Relaxed structures: Fd-3m Si(111) on I41/amd YPO4(100)

6 cells of Si(111) on 2 of YPO4(100), with [1-21] along [010]; the film is strained by +4.5% and +3.1% in the plane and −1.5% along its normal. The learned potential PET-MAD placed the film on the substrate, for up to three pairs of terminations. DFT then relaxed up to 6 Å on each side of the interface, with the rest of the substrate held and the rest of the film rigid, and the same atoms of each slab alone.

The interface (H6O96P24Si96Y24), relaxed in r2SCAN+rVV10:
246
Lattice="0 6.8611 0 -12.0437 0 0 0 0 60.48" pbc="T T F"
O -6.538 0 7.692
O -0.516 0 7.692
O -7.014 3.429 7.693
O -0.992 3.429 7.693
P -7.546 0 8.814
P -1.524 0 8.814
O -8.552 1.186 8.803
O -2.53 1.186 8.803
O -11.021 2.244 8.803
O -4.999 2.244 8.803
P -12.027 3.431 8.813
P -6.005 3.431 8.813
O -11.023 4.618 8.799
O -5.001 4.618 8.799
O -8.551 5.674 8.801
O -2.529 5.674 8.801
Y -10.633 0 8.934
Y -4.612 0 8.934
Y -8.941 3.431 8.936
Y -2.919 3.431 8.936
O -6.895 3.432 10.102
O -0.873 3.432 10.102
O -6.655 6.86 10.102
O -0.633 6.86 10.102
O -9.563 3.433 11.12
O -3.541 3.433 11.12
O -10.011 6.859 11.12
O -3.989 6.859 11.12
P -9.042 0 12.32
Y -6.04 0.001 12.316
P -3.02 0 12.32
Y -0.018 0.001 12.316
O -8.088 1.206 12.321
O -2.066 1.206 12.321
O -11.485 2.226 12.322
O -5.463 2.226 12.322
P -10.53 3.431 12.321
Y -7.51 3.432 12.316
P -4.508 3.431 12.321
Y -1.488 3.432 12.316
O -11.486 4.636 12.324
O -5.464 4.636 12.324
O -8.086 5.656 12.323
O -2.064 5.656 12.323
O -9.989 0 13.53
O -3.967 0 13.53
O -9.582 3.431 13.53
O -3.56 3.431 13.53
O -6.571 0 14.554
O -0.549 0 14.554
O -6.978 3.431 14.554
O -0.956 3.431 14.554
Y -10.538 0 15.758
P -7.527 0 15.758
Y -4.516 0 15.758
P -1.505 0 15.758
O -8.484 1.204 15.758
O -2.462 1.204 15.758
O -11.087 2.227 15.758
O -5.065 2.227 15.758
Y -9.033 3.431 15.758
P -6.022 3.431 15.758
Y -3.011 3.431 15.758
P 0 3.431 15.758
O -11.087 4.634 15.758
O -5.065 4.634 15.758
O -8.484 5.658 15.758
O -2.462 5.658 15.758
O -6.571 0 16.961
O -0.549 0 16.961
O -6.978 3.431 16.961
O -0.956 3.431 16.961
O -9.989 0 17.985
O -3.967 0 17.985
O -9.582 3.431 17.985
O -3.56 3.431 17.985
P -9.033 0 19.188
Y -6.022 0 19.188
P -3.011 0 19.188
Y 0 0 19.188
O -8.076 1.204 19.188
O -2.054 1.204 19.188
O -11.495 2.227 19.188
O -5.473 2.227 19.188
P -10.538 3.431 19.188
Y -7.527 3.431 19.188
P -4.516 3.431 19.188
Y -1.505 3.431 19.188
O -11.495 4.634 19.188
O -5.473 4.634 19.188
O -8.076 5.658 19.188
O -2.054 5.658 19.188
O -9.989 0 20.392
O -3.967 0 20.392
O -9.582 3.431 20.392
O -3.56 3.431 20.392
O -6.571 0 21.415
O -0.549 0 21.415
O -6.978 3.431 21.415
O -0.956 3.431 21.415
Y -10.537 0 22.609
P -7.531 0.004 22.626
P -1.515 0.004 22.613
O -8.496 1.204 22.614
O -2.489 1.198 22.635
O -11.103 2.223 22.623
O -5.062 2.232 22.645
Y -9.029 3.432 22.601
P -6.04 3.433 22.646
Y -3.027 3.432 22.639
P -0.02 3.427 22.633
O -11.112 4.638 22.628
O -5.064 4.636 22.643
O -8.495 5.663 22.62
O -2.483 5.665 22.65
Y -4.541 0.003 22.653
O -6.582 0.01 23.838
O -0.542 0.013 23.803
O -6.99 3.433 23.842
O -1.025 3.412 23.803
O -9.608 3.463 24.732
O -10.01 0.024 24.878
O -3.646 3.451 25.016
O -4.024 0.031 25.06
O -11.648 4.686 25.741
O -11.562 2.257 25.825
P -10.656 3.507 25.867
Y -12.036 0.039 25.957
O -1.968 1.239 25.975
O -1.994 5.684 26.034
P -9.066 0.022 26.085
P -2.916 0.042 26.111
O -8.153 1.235 26.134
P -4.68 3.451 26.149
Y -1.534 3.454 26.101
O -8.109 5.702 26.085
Y -6.078 0.029 26.17
O -5.618 2.244 26.155
Y -7.743 3.469 26.183
O -5.607 4.666 26.156
O -9.833 3.645 27.107
O -10.096 6.844 27.28
O -3.547 0.09 27.52
O -3.799 3.434 27.451
Si -0.385 3.282 28.898
Si -8.173 3.31 29.084
Si -10.289 6.779 29.109
Si -6.425 6.771 29.057
Si -4.268 3.344 29.218
Si -2.657 6.829 29.159
Si -0.433 5.617 29.576
Si -10.314 2.269 29.733
Si -6.295 2.153 29.893
Si -2.296 2.234 29.903
Si -8.327 5.568 29.862
Si -4.53 5.615 29.951
Si -10.393 2.207 32.111
Si -0.395 5.677 32.05
Si -6.327 2.2 32.229
Si -2.37 2.18 32.245
Si -8.422 5.652 32.197
Si -4.406 5.605 32.276
Si -8.385 1.089 32.909
Si -0.343 1.075 32.904
Si -10.433 4.507 32.875
Si -6.422 4.492 32.942
Si -2.365 4.502 32.904
Si -4.367 1.052 32.958
Si -8.391 1.072 35.275
Si -4.377 1.072 35.275
Si -0.362 1.072 35.275
Si -10.398 4.503 35.275
Si -6.384 4.503 35.275
Si -2.369 4.503 35.275
Si -8.391 3.365 36.01
Si -4.377 3.365 36.01
Si -0.362 3.365 36.01
Si -10.398 6.796 36.01
Si -6.384 6.796 36.01
Si -2.369 6.796 36.01
Si -8.391 3.359 38.363
Si -4.377 3.359 38.363
Si -0.362 3.359 38.363
Si -10.398 6.79 38.363
Si -6.384 6.79 38.363
Si -2.369 6.79 38.363
Si -10.398 2.221 39.097
Si -6.384 2.221 39.097
Si -2.369 2.221 39.097
Si -8.391 5.652 39.097
Si -4.377 5.652 39.097
Si -0.362 5.652 39.097
Si -10.398 2.216 41.451
Si -6.384 2.216 41.451
Si -2.369 2.216 41.451
Si -8.391 5.646 41.451
Si -4.377 5.646 41.451
Si -0.362 5.646 41.451
Si -8.391 1.078 42.185
Si -4.377 1.078 42.185
Si -0.362 1.078 42.185
Si -10.398 4.508 42.185
Si -6.384 4.508 42.185
Si -2.369 4.508 42.185
Si -8.391 1.072 44.538
Si -4.377 1.072 44.538
Si -0.362 1.072 44.538
Si -10.398 4.503 44.538
Si -6.384 4.503 44.538
Si -2.369 4.503 44.538
Si -8.391 3.365 45.273
Si -4.377 3.365 45.273
Si -0.362 3.365 45.273
Si -10.398 6.796 45.273
Si -6.384 6.796 45.273
Si -2.369 6.796 45.273
Si -8.387 3.37 47.625
Si -4.372 3.37 47.625
Si -0.358 3.37 47.625
Si -10.394 6.8 47.625
Si -6.38 6.8 47.625
Si -2.365 6.8 47.625
Si -10.393 2.235 48.358
Si -6.379 2.235 48.358
Si -2.364 2.235 48.358
Si -8.386 5.665 48.358
Si -4.372 5.665 48.358
Si -0.357 5.665 48.358
Si -10.392 2.236 50.712
Si -6.377 2.236 50.712
Si -2.362 2.236 50.712
Si -8.384 5.667 50.712
Si -4.37 5.667 50.712
Si -0.355 5.667 50.712
Si -8.384 1.102 51.413
Si -4.37 1.102 51.413
Si -0.355 1.102 51.413
Si -10.391 4.532 51.413
Si -6.377 4.532 51.413
Si -2.362 4.532 51.413
H -8.38 1.107 52.909
H -4.365 1.107 52.909
H -0.351 1.107 52.909
H -10.387 4.537 52.909
H -6.373 4.537 52.909
H -2.358 4.537 52.909

The strained slab of Fd-3m Si(111) alone (H6Si96), relaxed in r2SCAN+rVV10:
102
Lattice="0 6.8611 0 -12.0437 0 0 0 0 38.4" pbc="T T F"
Si -8.787 3.372 7.369
Si -4.773 3.371 7.369
Si -0.758 3.372 7.37
Si -10.794 6.803 7.368
Si -6.78 6.803 7.368
Si -2.765 6.802 7.369
Si -10.794 2.239 7.933
Si -6.78 2.239 7.933
Si -2.764 2.239 7.933
Si -8.786 5.67 7.932
Si -4.772 5.67 7.932
Si -0.756 5.67 7.932
Si -10.786 2.241 10.322
Si -6.77 2.24 10.322
Si -2.757 2.241 10.322
Si -8.778 5.671 10.322
Si -4.763 5.67 10.321
Si -0.748 5.672 10.321
Si -8.778 1.106 11.034
Si -4.764 1.105 11.034
Si -0.75 1.106 11.035
Si -10.785 4.537 11.034
Si -6.771 4.536 11.034
Si -2.756 4.536 11.034
Si -8.774 1.104 13.398
Si -4.759 1.104 13.398
Si -0.745 1.104 13.398
Si -10.781 4.535 13.398
Si -6.766 4.535 13.398
Si -2.752 4.535 13.398
Si -8.774 3.397 14.132
Si -4.759 3.397 14.132
Si -0.745 3.397 14.132
Si -10.781 6.827 14.132
Si -6.767 6.827 14.132
Si -2.752 6.827 14.132
Si -8.774 3.391 16.485
Si -4.759 3.391 16.485
Si -0.745 3.391 16.485
Si -10.781 6.822 16.485
Si -6.766 6.822 16.485
Si -2.752 6.822 16.485
Si -10.781 2.253 17.22
Si -6.767 2.253 17.22
Si -2.752 2.253 17.22
Si -8.774 5.684 17.22
Si -4.759 5.684 17.22
Si -0.745 5.684 17.22
Si -10.781 2.248 19.573
Si -6.766 2.248 19.573
Si -2.752 2.248 19.573
Si -8.774 5.678 19.573
Si -4.759 5.678 19.573
Si -0.745 5.678 19.573
Si -8.774 1.11 20.308
Si -4.759 1.11 20.308
Si -0.745 1.11 20.308
Si -10.781 4.54 20.308
Si -6.767 4.54 20.308
Si -2.752 4.54 20.308
Si -8.774 1.104 22.661
Si -4.759 1.104 22.661
Si -0.745 1.104 22.661
Si -10.781 4.535 22.661
Si -6.766 4.535 22.661
Si -2.752 4.535 22.661
Si -8.774 3.397 23.395
Si -4.759 3.397 23.395
Si -0.745 3.397 23.395
Si -10.781 6.827 23.395
Si -6.767 6.827 23.395
Si -2.752 6.827 23.395
Si -8.77 3.402 25.747
Si -4.755 3.402 25.747
Si -0.741 3.402 25.747
Si -10.777 6.832 25.747
Si -6.763 6.832 25.747
Si -2.748 6.832 25.747
Si -10.776 2.267 26.48
Si -6.762 2.267 26.48
Si -2.747 2.267 26.48
Si -8.769 5.697 26.48
Si -4.754 5.697 26.48
Si -0.74 5.697 26.48
Si -10.774 2.269 28.834
Si -6.76 2.269 28.834
Si -2.745 2.269 28.834
Si -8.767 5.699 28.834
Si -4.753 5.699 28.834
Si -0.738 5.699 28.834
Si -8.767 1.134 29.536
Si -4.752 1.134 29.536
Si -0.738 1.134 29.536
Si -10.774 4.564 29.536
Si -6.76 4.564 29.536
Si -2.745 4.564 29.536
H -8.763 1.139 31.032
H -4.748 1.139 31.032
H -0.733 1.139 31.032
H -10.77 4.569 31.032
H -6.755 4.569 31.032
H -2.741 4.569 31.032
